Relaxed structures from a DFT study of a vacancy of N at the 180° domain wall on (10-10) in wurtzite AlN

They can include metastable forms and reference structures, such as a clean host or a free molecule. Learned potentials proposed many of the starting structures, and made any amorphous part.

The defect with the wall at one place (Al108N107, charge +1), relaxed in r2SCAN+rVV10:
215
Lattice="9.8285 0 0 0 9.4973 0 -0.001 1.5844 24.7418" pbc="T T T"
N 2.674 2.288 0.955
Al 4.602 2.288 0.962
N 7.588 2.288 0.956
Al 9.517 2.288 0.962
N 2.674 5.453 0.955
Al 4.602 5.453 0.962
N 7.588 5.453 0.955
Al 9.517 5.453 0.962
N 2.674 8.619 0.955
Al 4.603 8.619 0.962
N 7.588 8.619 0.956
Al 9.517 8.619 0.962
Al 2.129 0.705 1.84
Al 7.043 0.705 1.84
Al 2.129 3.87 1.84
Al 7.043 3.871 1.84
Al 2.129 7.036 1.84
Al 7.043 7.036 1.84
N 0.233 0.705 1.853
N 5.147 0.705 1.853
N 0.233 3.87 1.853
N 5.147 3.87 1.853
N 0.233 7.036 1.853
N 5.147 7.036 1.853
N 2.686 0.705 3.678
Al 4.587 0.705 3.679
N 7.601 0.705 3.678
Al 9.501 0.705 3.679
N 2.686 3.871 3.678
Al 4.587 3.871 3.679
N 7.601 3.871 3.678
Al 9.501 3.871 3.679
N 2.686 7.036 3.678
Al 4.587 7.036 3.679
N 7.601 7.036 3.678
Al 9.501 7.036 3.679
N 0.23 2.288 4.593
Al 2.134 2.288 4.583
N 5.144 2.288 4.593
Al 7.047 2.288 4.583
N 0.23 5.453 4.593
Al 2.134 5.454 4.584
N 5.144 5.453 4.593
Al 7.048 5.453 4.584
N 0.23 8.619 4.593
Al 2.134 8.619 4.583
N 5.144 8.619 4.593
Al 7.047 8.619 4.583
N 2.687 2.288 6.42
Al 4.59 2.288 6.413
N 7.602 2.288 6.421
Al 9.504 2.288 6.412
N 2.687 5.454 6.421
Al 4.59 5.454 6.413
N 7.602 5.454 6.422
Al 9.504 5.454 6.412
N 2.687 8.619 6.42
Al 4.59 8.619 6.413
N 7.602 8.619 6.421
Al 9.504 8.619 6.412
N 0.231 0.705 7.336
Al 2.134 0.705 7.321
N 5.144 0.705 7.335
Al 7.046 0.705 7.32
N 0.231 3.87 7.336
Al 2.134 3.871 7.323
N 5.144 3.87 7.336
Al 7.046 3.871 7.324
N 0.231 7.037 7.336
Al 2.134 7.036 7.323
N 5.144 7.037 7.336
Al 7.046 7.037 7.324
Al 9.501 0.705 9.147
Al 9.504 3.878 9.149
Al 9.503 7.03 9.149
N 2.689 0.705 9.162
Al 4.593 0.705 9.153
N 7.601 0.705 9.161
N 2.686 3.87 9.164
Al 4.591 3.873 9.153
N 7.603 3.87 9.166
N 2.686 7.038 9.164
Al 4.591 7.034 9.153
N 7.603 7.038 9.166
N 0.233 2.283 10.078
Al 2.135 2.287 10.054
N 5.144 2.288 10.079
Al 7.044 2.286 10.057
N 0.23 5.454 10.079
Al 2.133 5.454 10.064
N 5.143 5.454 10.076
Al 7.042 5.454 10.065
N 0.233 8.625 10.077
Al 2.135 8.621 10.054
N 5.144 8.62 10.079
Al 7.044 8.622 10.057
N 2.679 2.29 11.901
Al 4.594 2.3 11.899
N 7.618 2.276 11.908
Al 9.501 2.329 11.879
N 2.691 5.454 11.902
Al 4.59 5.454 11.903
N 7.607 5.454 11.902
Al 9.498 5.454 11.9
N 2.679 8.618 11.901
Al 4.594 8.608 11.899
N 7.618 8.632 11.908
Al 9.501 8.579 11.879
N 0.221 3.868 12.8
Al 2.151 3.88 12.798
N 5.133 3.87 12.795
Al 7.06 3.875 12.798
N 0.221 7.04 12.799
Al 2.151 7.028 12.798
N 5.133 7.038 12.795
Al 7.06 7.033 12.798
Al 2.29 10.203 12.805
N 5.099 10.203 12.802
Al 7.04 10.203 12.793
Al 0.315 3.876 14.712
N 2.241 3.873 14.697
Al 5.229 3.872 14.708
N 7.157 3.871 14.697
Al 0.315 7.032 14.712
N 2.241 7.035 14.697
Al 5.229 7.036 14.708
N 7.157 7.038 14.697
N 2.217 10.203 14.674
Al 5.235 10.203 14.717
N 7.161 10.203 14.69
Al 0.322 10.203 14.764
Al 2.788 2.304 15.597
N 4.678 2.284 15.591
Al 7.694 2.292 15.591
N 9.596 2.289 15.59
Al 2.79 5.454 15.595
N 4.684 5.454 15.592
Al 7.699 5.454 15.594
N 9.597 5.454 15.593
Al 2.788 8.604 15.597
N 4.678 8.624 15.591
Al 7.694 8.617 15.591
N 9.596 8.62 15.59
Al 0.329 2.29 17.443
N 2.228 2.286 17.413
Al 5.244 2.288 17.435
N 7.145 2.288 17.415
Al 0.33 5.454 17.433
N 2.23 5.454 17.417
Al 5.245 5.454 17.432
N 7.145 5.454 17.417
Al 0.329 8.618 17.443
N 2.228 8.622 17.413
Al 5.244 8.62 17.435
N 7.145 8.621 17.415
Al 2.784 3.873 18.339
N 4.687 3.871 18.331
Al 7.696 3.872 18.338
N 9.6 3.872 18.331
Al 2.784 7.036 18.339
N 4.687 7.038 18.331
Al 7.696 7.036 18.338
N 9.6 7.037 18.331
Al 2.785 10.203 18.339
N 4.687 10.203 18.332
Al 7.695 10.203 18.338
N 9.6 10.203 18.331
Al 0.326 3.872 20.171
N 2.229 3.871 20.158
Al 5.241 3.872 20.17
N 7.144 3.871 20.159
Al 0.326 7.037 20.171
N 2.229 7.038 20.158
Al 5.241 7.037 20.17
N 7.144 7.038 20.159
Al 0.326 10.203 20.172
N 2.229 10.203 20.158
Al 5.241 10.203 20.171
N 7.144 10.203 20.159
Al 2.787 2.289 21.074
N 4.687 2.289 21.074
Al 7.701 2.289 21.074
N 9.602 2.289 21.074
Al 2.787 5.455 21.074
N 4.687 5.455 21.073
Al 7.7 5.455 21.074
N 9.601 5.455 21.073
Al 2.787 8.62 21.074
N 4.687 8.62 21.074
Al 7.701 8.62 21.074
N 9.602 8.62 21.074
Al 0.33 2.289 22.914
N 2.226 2.289 22.898
Al 5.244 2.289 22.913
N 7.14 2.289 22.898
Al 0.33 5.455 22.913
N 2.226 5.455 22.898
Al 5.244 5.455 22.913
N 7.14 5.455 22.898
Al 0.33 8.62 22.913
N 2.226 8.62 22.898
Al 5.244 8.62 22.913
N 7.14 8.62 22.898
Al 2.771 3.872 23.791
N 4.699 3.872 23.796
Al 7.685 3.872 23.792
N 9.613 3.872 23.796
Al 2.771 7.037 23.791
N 4.699 7.037 23.796
Al 7.685 7.037 23.791
N 9.613 7.038 23.796
Al 2.771 10.203 23.791
N 4.699 10.203 23.796
Al 7.685 10.203 23.792
N 9.613 10.203 23.796

The defect with the wall at one place (Al108N107, charge +1), relaxed in r2SCAN+rVV10:
215
Lattice="9.8285 0 0 0 9.4973 0 -0.001 1.5844 24.7418" pbc="T T T"
N 2.675 2.287 0.955
Al 4.604 2.287 0.962
N 7.59 2.287 0.955
Al 9.518 2.287 0.962
N 2.675 5.453 0.955
Al 4.604 5.453 0.962
N 7.59 5.453 0.955
Al 9.518 5.453 0.962
N 2.675 8.619 0.955
Al 4.604 8.619 0.962
N 7.59 8.619 0.955
Al 9.518 8.619 0.962
Al 2.13 0.705 1.84
Al 7.044 0.705 1.84
Al 2.13 3.87 1.84
Al 7.044 3.87 1.84
Al 2.13 7.036 1.84
Al 7.044 7.036 1.84
N 0.234 0.704 1.853
N 5.148 0.705 1.853
N 0.234 3.87 1.853
N 5.148 3.87 1.853
N 0.234 7.036 1.853
N 5.148 7.036 1.854
N 2.686 0.704 3.678
Al 4.586 0.705 3.679
N 7.6 0.705 3.678
Al 9.501 0.705 3.678
N 2.686 3.87 3.678
Al 4.586 3.87 3.679
N 7.6 3.871 3.678
Al 9.501 3.87 3.678
N 2.686 7.036 3.678
Al 4.586 7.036 3.679
N 7.6 7.036 3.678
Al 9.501 7.036 3.678
N 0.229 2.287 4.592
Al 2.133 2.288 4.583
N 5.143 2.288 4.593
Al 7.046 2.288 4.583
N 0.229 5.453 4.592
Al 2.133 5.453 4.583
N 5.143 5.453 4.593
Al 7.047 5.453 4.584
N 0.229 8.619 4.592
Al 2.133 8.619 4.583
N 5.143 8.619 4.593
Al 7.047 8.619 4.583
N 2.685 2.288 6.42
Al 4.588 2.288 6.413
N 7.6 2.288 6.42
Al 9.502 2.288 6.411
N 2.686 5.453 6.42
Al 4.588 5.453 6.413
N 7.6 5.453 6.422
Al 9.502 5.454 6.41
N 2.685 8.619 6.42
Al 4.588 8.619 6.413
N 7.6 8.619 6.42
Al 9.502 8.619 6.411
N 0.228 0.705 7.335
Al 2.132 0.705 7.321
N 5.142 0.705 7.336
Al 7.044 0.705 7.321
N 0.229 3.87 7.333
Al 2.133 3.871 7.323
N 5.142 3.87 7.336
Al 7.044 3.87 7.324
N 0.229 7.036 7.333
Al 2.133 7.036 7.323
N 5.142 7.037 7.336
Al 7.044 7.037 7.323
Al 9.497 0.705 9.144
Al 9.499 3.879 9.144
Al 9.499 7.029 9.144
N 2.685 0.705 9.161
Al 4.588 0.705 9.152
N 7.598 0.705 9.162
N 2.684 3.87 9.163
Al 4.588 3.873 9.153
N 7.599 3.869 9.165
N 2.684 7.037 9.163
Al 4.588 7.035 9.153
N 7.599 7.038 9.165
N 0.231 2.286 10.071
Al 2.135 2.287 10.056
N 5.139 2.288 10.081
Al 7.04 2.286 10.06
N 0.227 5.454 10.077
Al 2.132 5.454 10.067
N 5.14 5.454 10.076
Al 7.041 5.454 10.068
N 0.231 8.622 10.071
Al 2.135 8.62 10.056
N 5.139 8.62 10.081
Al 7.04 8.621 10.06
N 2.666 2.284 11.904
Al 4.588 2.29 11.899
N 7.614 2.28 11.908
Al 9.497 2.349 11.862
N 2.683 5.454 11.903
Al 4.588 5.454 11.897
N 7.599 5.454 11.905
Al 9.498 5.454 11.894
N 2.666 8.623 11.904
Al 4.589 8.617 11.899
N 7.615 8.628 11.908
Al 9.497 8.559 11.863
N 0.23 3.871 12.82
Al 2.134 3.879 12.818
N 5.138 3.867 12.814
Al 7.037 3.876 12.817
N 0.23 7.037 12.82
Al 2.134 7.029 12.818
N 5.138 7.04 12.814
Al 7.037 7.032 12.817
Al 2.179 10.202 12.81
N 5.135 10.202 12.816
Al 7.038 10.202 12.811
N 2.689 3.871 14.639
N 7.602 3.871 14.639
N 2.689 7.036 14.639
N 7.602 7.037 14.639
N 2.67 10.203 14.634
N 7.614 10.203 14.634
Al 4.585 3.873 14.654
Al 9.494 3.877 14.659
Al 4.585 7.034 14.654
Al 9.494 7.03 14.659
Al 4.584 10.202 14.655
Al 9.48 10.202 14.762
N 0.223 2.294 15.538
Al 2.153 2.297 15.543
N 5.125 2.284 15.535
Al 7.049 2.298 15.539
N 0.218 5.454 15.536
Al 2.148 5.454 15.541
N 5.131 5.454 15.536
Al 7.057 5.454 15.54
N 0.223 8.614 15.538
Al 2.153 8.611 15.543
N 5.125 8.623 15.535
Al 7.049 8.61 15.539
N 2.248 2.288 17.436
N 7.159 2.288 17.432
N 2.245 5.454 17.437
N 7.16 5.454 17.436
N 2.248 8.62 17.436
N 7.159 8.62 17.432
Al 0.324 2.292 17.469
Al 5.229 2.288 17.456
Al 0.317 5.454 17.454
Al 5.231 5.454 17.453
Al 0.324 8.616 17.469
Al 5.229 8.62 17.456
Al 2.793 3.873 18.334
N 4.688 3.871 18.334
Al 7.704 3.872 18.331
N 9.601 3.872 18.335
Al 2.793 7.035 18.334
N 4.688 7.037 18.334
Al 7.704 7.036 18.331
N 9.601 7.036 18.335
Al 2.793 10.203 18.335
N 4.687 10.203 18.336
Al 7.702 10.203 18.331
N 9.601 10.203 18.332
Al 0.333 3.872 20.177
N 2.234 3.871 20.158
Al 5.248 3.871 20.175
N 7.149 3.871 20.157
Al 0.333 7.036 20.177
N 2.234 7.037 20.158
Al 5.248 7.037 20.175
N 7.149 7.037 20.157
Al 0.333 10.203 20.177
N 2.234 10.203 20.158
Al 5.248 10.203 20.176
N 7.15 10.203 20.157
Al 2.791 2.289 21.073
N 4.692 2.288 21.074
Al 7.704 2.289 21.072
N 9.606 2.289 21.074
Al 2.791 5.454 21.073
N 4.692 5.454 21.074
Al 7.704 5.454 21.072
N 9.605 5.454 21.075
Al 2.791 8.62 21.073
N 4.692 8.62 21.074
Al 7.704 8.62 21.072
N 9.606 8.62 21.074
Al 0.334 2.289 22.915
N 2.229 2.289 22.898
Al 5.248 2.289 22.914
N 7.144 2.289 22.897
Al 0.333 5.454 22.915
N 2.229 5.455 22.898
Al 5.248 5.454 22.914
N 7.143 5.455 22.897
Al 0.333 8.62 22.914
N 2.229 8.62 22.898
Al 5.248 8.62 22.914
N 7.144 8.62 22.897
Al 2.774 3.872 23.791
N 4.702 3.872 23.797
Al 7.687 3.872 23.791
N 9.616 3.872 23.796
Al 2.774 7.037 23.791
N 4.702 7.037 23.797
Al 7.687 7.037 23.791
N 9.616 7.037 23.796
Al 2.774 10.203 23.791
N 4.702 10.203 23.797
Al 7.687 10.203 23.791
N 9.616 10.203 23.796
